Relaxed surfaces of LiAl3Ge2K5NaO12 (P1)

Miller indices refer to the conventional cell with roughly a = 5.4 Å, b = 7.7 Å, c = 9.6 Å, alpha = 65.1°, beta = 72.9°, gamma = 88.5°. A slab's termination, or an adsorbate's site, needn't be the most stable one. Unless it was free, the lattice is the bulk crystal's, which may come from another functional.

A (111) slab (9 Al, 6 Ge, 15 K, 3 Li, 3 Na and 36 O atoms), relaxed in r2SCAN with the first 24 atoms held:
72
Lattice="9.2732 0 0 -4.5223 8.2558 0 0 0 28.484" pbc="T T F"
K -0.131 5.883 12.27
K 0.39 0.129 12.404
O -1.534 3.446 12.684
O 3.592 0.647 12.869
O 2.762 5.952 12.948
K 1.667 2.904 13.095
K 6.086 5.386 13.417
K 6.432 0.216 13.459
Al -1.453 2.959 14.388
O 4.048 4.019 14.417
Ge 3.298 0.089 14.479
O -0.212 1.78 14.623
Ge 3.036 5.448 14.623
O -2.757 7.607 14.733
O 0.066 7.158 14.905
O 6.274 2.336 15.031
O -1.244 4.5 15.254
O 1.561 4.818 15.396
Li 0.179 0.138 15.506
O 3.686 6.75 15.533
O 3.529 1.464 15.597
Al 4.688 2.816 15.568
Al -0.007 5.601 15.731
Na 1.436 2.435 16.214
K 3.13 5.663 8.002
O 1.742 3.34 8.185
O 6.468 0.396 8.271
K 3.063 0.013 8.41
K -0.179 0.65 8.499
O 5.749 6.204 8.54
K 5.039 2.778 8.688
K -0.097 5.103 8.759
Ge 6.294 0.004 9.948
Al 1.693 2.931 9.873
O -2.162 4.13 9.975
Ge 6.084 5.596 10.129
O 2.897 1.757 10.31
O 0.259 7.501 10.291
O 3.107 7.163 10.448
O 0.065 2.356 10.495
O 1.828 4.479 10.797
O 6.556 1.485 10.967
Al -1.524 2.843 11.028
O 4.649 4.85 10.952
Li 3.236 0.083 11.13
Al 3.068 5.583 11.232
O -2.493 6.747 11.223
Na 4.52 2.467 11.723
K 6.049 5.796 16.554
K 6.446 0.091 16.718
O 4.805 3.437 17.21
O -0.561 5.949 17.408
K -1.509 2.937 17.478
O 1.135 1.315 18.052
K 3.614 0.303 18.198
K 3.13 5.507 18.191
O 0.898 4.044 18.712
O 3.596 7.961 18.869
Al 4.861 3.068 18.958
Ge 0.084 5.561 19.005
Ge 0.335 0.348 19.322
O 6.109 1.919 19.292
Al 1.579 2.576 19.327
O 3.258 2.631 19.486
O 0.988 6.892 19.505
Li 6.481 0.161 19.688
O 5.2 4.668 19.672
O -2.953 7.401 19.744
Al -2.838 5.733 19.944
O -1.276 5.054 20.056
O 0.447 1.728 20.456
Na 7.691 2.778 20.676

A (111) slab (9 Al, 6 Ge, 15 K, 3 Li, 3 Na and 36 O atoms), relaxed in r2SCAN with the first 27 atoms held:
72
Lattice="9.2732 0 0 -4.5223 8.2558 0 0 0 28.8445" pbc="T T F"
O 1.544 3.408 12.084
O 6.67 0.609 12.27
O 5.84 5.913 12.348
K 4.746 2.865 12.495
K -0.108 5.348 12.818
K 0.237 0.178 12.86
Al 1.626 2.921 13.788
O -2.147 3.981 13.817
Ge 6.376 0.051 13.879
O 2.866 1.742 14.024
Ge 6.115 5.41 14.023
O 0.321 7.569 14.134
O 3.145 7.12 14.306
O 0.079 2.298 14.431
O 1.835 4.462 14.655
O 4.64 4.78 14.797
Li 3.258 0.1 14.906
O -2.509 6.711 14.934
O 6.607 1.425 14.998
Al -1.507 2.778 14.969
Al 3.072 5.563 15.131
Na 4.514 2.397 15.615
K -0.131 5.883 16.161
K 0.39 0.129 16.294
O -1.534 3.446 16.574
O 3.592 0.647 16.76
O 2.762 5.952 16.838
O 0.531 0.528 7.732
K -0.879 2.779 7.807
O -0.445 5.744 7.843
K 2.411 6.148 7.891
K -1.447 8.128 7.88
Ge 0.239 0.018 9.342
O 6.051 1.828 9.364
O 1.11 4.111 9.407
Ge -0.109 5.431 9.497
Al 4.748 2.849 9.587
O 3.472 7.558 9.727
O -2.975 7.163 9.918
O 3.205 2.227 9.986
O 4.947 4.468 10.097
Li 6.342 0.062 10.268
O 0.441 1.449 10.442
O 0.569 6.745 10.419
Al 1.587 2.792 10.452
O -1.488 4.754 10.465
Al 6.215 5.563 10.609
Na 7.675 2.352 10.996
K 2.894 5.809 11.467
K 3.394 0.029 11.649
K 1.572 2.962 16.91
K 5.975 5.378 17.226
K 6.256 0.216 17.267
Al -1.629 3.007 18.292
Ge 3.126 0.266 18.388
O 6.018 2.409 18.564
Ge 2.949 5.684 18.583
O -2.917 7.723 18.619
O -0.38 1.912 18.8
O 4.097 4.406 18.759
O -0.14 7.359 19.044
Li -0.05 0.142 19.124
O -1.448 4.624 19.145
O 1.393 4.941 19.126
Al -0.15 5.677 19.232
O 3.24 1.751 19.331
O 3.33 7.137 19.405
Al 4.632 2.881 19.544
Na 1.348 2.731 19.984
K 6.561 0.94 20.807
K 5.705 5.512 20.769
O 5.102 3.093 21.159

A (011) slab (6 Al, 4 Ge, 10 K, 2 Li, 2 Na and 24 O atoms), relaxed in r2SCAN with the first 18 atoms held:
48
Lattice="5.4442 0 0 -2.6152 9.0427 0 0 0 29.4546" pbc="T T F"
Al 0.188 8.138 12.312
O -1.155 8.981 13.032
O 0.753 4.209 13.161
K 2.806 2.463 13.327
K 3.086 5.755 13.322
O 1.533 7.903 13.39
Al 2.888 8.781 14.124
O 4.988 1.286 14.692
Li 0.039 3.124 14.762
O 3.944 4.19 15.236
K 0.415 6.057 15.24
O -1.948 7.654 15.361
K 2.673 0.53 15.787
O 1.383 3.18 16.19
Ge 2.872 3.973 16.564
Na -0.071 1.624 17.019
Al 3.197 7.181 16.991
O 2.486 5.591 17.265
K -0.084 2.988 8.108
O 3.728 0.728 8.198
Li 2.647 8.94 8.273
O 3.57 4.757 8.489
K -0.084 6.559 8.778
O -1.434 8.923 9.373
Ge 2.664 0.793 9.557
Al 2.936 4.125 9.935
O 2.22 2.462 9.983
O 1.594 5.151 10.564
O 3.506 0.013 10.938
Na 2.896 7.639 10.991
O 4.284 3.98 11.129
K 0.096 1.701 11.601
Ge 0.232 4.931 11.689
O -0.445 6.587 11.708
O 2.04 8.392 17.586
O -0.603 7.164 17.651
O 3.636 3.05 17.902
K 0.2 4.915 18.547
O 2.339 0.596 18.589
Ge 0.59 8.097 18.589
Al 2.947 2.106 19.269
O 1.027 7.332 20.042
O 1.587 2.822 20.107
O 4.352 1.716 20.249
K -2.119 8.648 20.349
Al -0.028 2.974 20.695
O -0.51 4.465 21.24
K 2.282 5.208 21.31

A (1-10) slab (9 Al, 6 Ge, 15 K, 3 Li, 3 Na and 36 O atoms), relaxed in r2SCAN with the first 24 atoms held:
72
Lattice="9.4749 0 0 4.664 8.2828 0 0 0 28.0078" pbc="T T F"
Li 10.934 2.721 12.16
O 12.513 8.034 12.162
O 3.36 2.739 12.262
Al 6.103 5.516 12.336
O 1.004 0.837 12.459
Al 10.783 8.155 12.481
O 7.789 6.044 12.579
O 5.926 3.879 12.897
O 9.684 3.878 13.323
O 10.358 6.657 13.338
Ge 13.941 8.167 13.257
Al 4.684 2.705 13.372
O 5.093 6.502 13.423
O 5.578 1.169 13.479
Ge 9.085 5.458 13.621
K 2.956 5.232 14.344
K 3.147 0.088 14.38
K 7.513 2.794 14.724
O 8.75 0.488 14.779
O 4.075 2.939 15.036
K 10.738 2.405 15.325
O 8.397 5.568 15.26
Na 5.962 6.122 15.615
K 11.06 8.085 15.848
K 4.951 3.175 7.159
O 9.401 2.27 7.356
Li 12.498 5.626 7.847
O 2.489 3.79 7.979
O 4.914 0.503 8.149
O 4.829 5.559 8.1
Al 7.97 8.252 8.342
Ge 10.798 2.632 8.376
Al 8.251 2.639 8.647
O 7.538 6.683 8.614
O 7.168 3.94 8.751
O 2.174 1.128 8.853
Al 6.302 5.449 8.953
O 11.496 6.724 9.059
O 7.399 1.245 9.276
Ge 10.849 8.282 9.304
K 4.615 7.878 9.608
O 9.707 2.938 9.797
K 9.326 5.536 10.126
K 3.464 4.634 10.354
O 5.853 5.714 10.663
O 5.326 0.017 10.891
Na 3.018 0.78 11.19
K 7.759 2.554 11.559
Li 13.948 8.239 16.512
Al 4.523 2.71 16.673
O 10.885 5.241 16.678
O 6.198 3.261 16.9
Al 9.127 5.372 16.866
O 6.355 8.267 16.924
O 4.037 6.361 17.135
O 4.422 1.084 17.312
O 8.114 1.132 17.821
O 3.5 3.656 17.828
O 8.687 3.914 17.813
Ge 12.289 5.314 17.795
O 8.61 6.655 17.923
Al 7.803 8.257 17.908
Ge 7.396 2.687 18.09
K 10.75 2.387 18.487
K 6.083 5.332 18.559
K 10.735 8.178 19.14
K 4.761 7.932 19.326
O 11.752 5.744 19.393
O 2.791 0.48 19.555
Na 4.289 2.281 19.56
O 6.636 2.866 19.646
K 9.247 5.316 20.077

A (01-1) slab (9 Al, 6 Ge, 15 K, 3 Li, 3 Na and 36 O atoms), relaxed in r2SCAN with the first 26 atoms held:
72
Lattice="5.4442 0 0 2.4281 14.2429 0 0 0 28.7622" pbc="T T F"
Na 4.985 13.45 12.116
K 5.434 2.992 12.213
Li 2.668 1.714 13.143
Al 5.625 6.559 13.126
O 3.961 10.232 13.126
Al 2.616 11.336 13.145
O 1.767 5.763 13.234
O 5.924 8.25 13.269
O 4.011 0.326 13.479
O 3.286 12.891 13.699
O 3.382 3.497 13.893
Al 5.316 9.685 14.131
O 6.717 10.795 14.113
Ge 0.057 0.115 14.33
O 1.128 1.46 14.282
Ge 2.99 5.109 14.335
O 4.457 6.115 14.4
K 2.485 8.21 15.235
K 5.714 3.644 15.44
K 5.317 12.642 15.384
O 4.801 9.432 15.761
O 2.238 5.357 15.91
K 3.043 1.823 16.113
O 7.542 13.989 16.054
Na 5.186 7.217 16.549
K 2.618 11.002 16.646
K 5.435 8.605 7.874
O 1.89 1.953 8.303
O 4.246 6.507 8.86
O 6.338 11.163 8.891
O 3.553 12.193 9.015
Al 5.226 12.455 9.092
Li 2.869 7.596 9.15
Al 0.759 2.66 9.416
O 3.199 9.438 9.473
Al 2.987 1.442 9.557
O 4.606 2.04 9.733
O 6.09 4.394 9.714
Ge 2.492 10.972 9.718
O 5.595 13.905 9.842
Ge 5.52 6.052 9.92
O 1.302 7.273 9.885
O 1.869 2.001 10.848
K 2.956 4.552 10.803
K 2.529 14.139 10.868
K 5.466 9.428 11.031
O 2.103 11.471 11.367
O 4.882 6.082 11.603
K 2.866 7.957 12.034
Al 0.436 0.324 17.547
O 0.716 2.02 17.524
O 4.104 3.936 17.644
Al 2.826 5.136 17.612
O 6.793 8.507 17.586
Li 5.284 9.693 17.598
O 4.418 13.708 17.555
O 3.514 6.691 18.092
O 1.387 4.62 18.409
Al 5.571 3.385 18.511
Ge 2.619 8.138 18.748
O 3.745 9.487 18.721
O 5.908 11.606 18.748
O 7.14 14.108 18.79
Ge 5.538 13.301 18.918
K 2.983 11.723 19.813
K 2.778 2.672 19.997
K 5.489 6.028 20.13
O 5.339 2.986 20.17
O 2.014 7.818 20.343
O 4.704 13.87 20.328
K 5.6 9.544 20.456
Na 0.301 0.861 20.57
